Relaxed crystal structures

Ba2ZrO3F2 (P4/nmm), relaxed in r2SCAN:
{"group": "P4/nmm", "origin": 2, "cell": {"a": 4.191, "c": 14.802}, "sites": [["Ba", "2c", 0.25, 0.25, 0.1051], ["Ba", "2c", 0.25, 0.25, 0.403], ["Zr", "2c", 0.25, 0.25, 0.7218], ["O", "4f", 0.75, 0.25, 0.2732], ["O", "2c", 0.25, 0.25, 0.5837], ["F", "2c", 0.25, 0.25, 0.8653], ["F", "2a", 0.75, 0.25, 0]]}

BaPbZr2O6 (P4/mmm), relaxed in r2SCAN:
{"group": "P4/mmm", "cell": {"a": 4.184, "c": 8.361}, "sites": [["Ba", "1a", 0, 0, 0], ["Pb", "1b", 0, 0, 0.5], ["Zr", "2h", 0.5, 0.5, 0.2526], ["O", "1c", 0.5, 0.5, 0], ["O", "1d", 0.5, 0.5, 0.5], ["O", "4i", 0, 0.5, 0.2517]]}

Ba2AuBr2F3 (Cmme), no spin, relaxed in r2SCAN:
{"group": "Cmme", "cell": {"a": 6.172, "b": 6.177, "c": 21.136}, "sites": [["Ba", "4g", 0, 0.25, 0.0736], ["Ba", "4g", 0, 0.25, 0.7818], ["Au", "4d", 0, 0, 0.5], ["F", "4a", 0.25, 0, 0], ["F", "8l", 0.25, 0, 0.1462], ["Br", "4g", 0, 0.25, 0.2814], ["Br", "4g", 0, 0.25, 0.5905]]}

Ba2AuCl2F3 (Cmme), relaxed in r2SCAN:
{"group": "Cmme", "cell": {"a": 6.11, "b": 6.131, "c": 19.942}, "sites": [["Ba", "4g", 0, 0.25, 0.0786], ["Ba", "4g", 0, 0.25, 0.7667], ["Au", "4d", 0, 0, 0.5], ["F", "4a", 0.25, 0, 0], ["F", "8l", 0.25, 0, 0.1563], ["Cl", "4g", 0, 0.25, 0.2904], ["Cl", "4g", 0, 0.25, 0.5878]]}

BaSrAuCl2F3 (Cmme), relaxed in r2SCAN:
{"group": "Cmme", "cell": {"a": 5.934, "b": 5.928, "c": 19.835}, "sites": [["Sr", "4g", 0, 0.25, 0.0717], ["Ba", "4g", 0, 0.25, 0.7772], ["Au", "4d", 0, 0, 0.5], ["F", "4a", 0.25, 0, 0], ["F", "8l", 0.25, 0, 0.1429], ["Cl", "4g", 0, 0.25, 0.2834], ["Cl", "4g", 0, 0.25, 0.5914]]}

BaCaAuCl2F3 (Cmme), relaxed in r2SCAN:
{"group": "Cmme", "cell": {"a": 5.764, "b": 5.742, "c": 19.979}, "sites": [["Ca", "4g", 0, 0.25, 0.066], ["Ba", "4g", 0, 0.25, 0.7862], ["Au", "4d", 0, 0, 0.5], ["F", "4a", 0.25, 0, 0], ["F", "8l", 0.25, 0, 0.1322], ["Cl", "4g", 0, 0.25, 0.2781], ["Cl", "4g", 0, 0.25, 0.5937]]}

BaPbAu2Cl4F2 (Cmm2), relaxed in r2SCAN:
{"group": "Cmm2", "cell": {"a": 5.922, "b": 5.904, "c": 13.92}, "sites": [["F", "4c", 0.25, 0.25, 0], ["Ba", "2a", 0, 0, 0.1138], ["Cl", "2b", 0, 0.5, 0.1983], ["Cl", "2a", 0, 0, 0.3762], ["Au", "4e", 0, 0.2499, 0.5073], ["Cl", "2b", 0, 0.5, 0.6378], ["Cl", "2a", 0, 0, 0.8185], ["Pb", "2b", 0, 0.5, 0.8964]]}
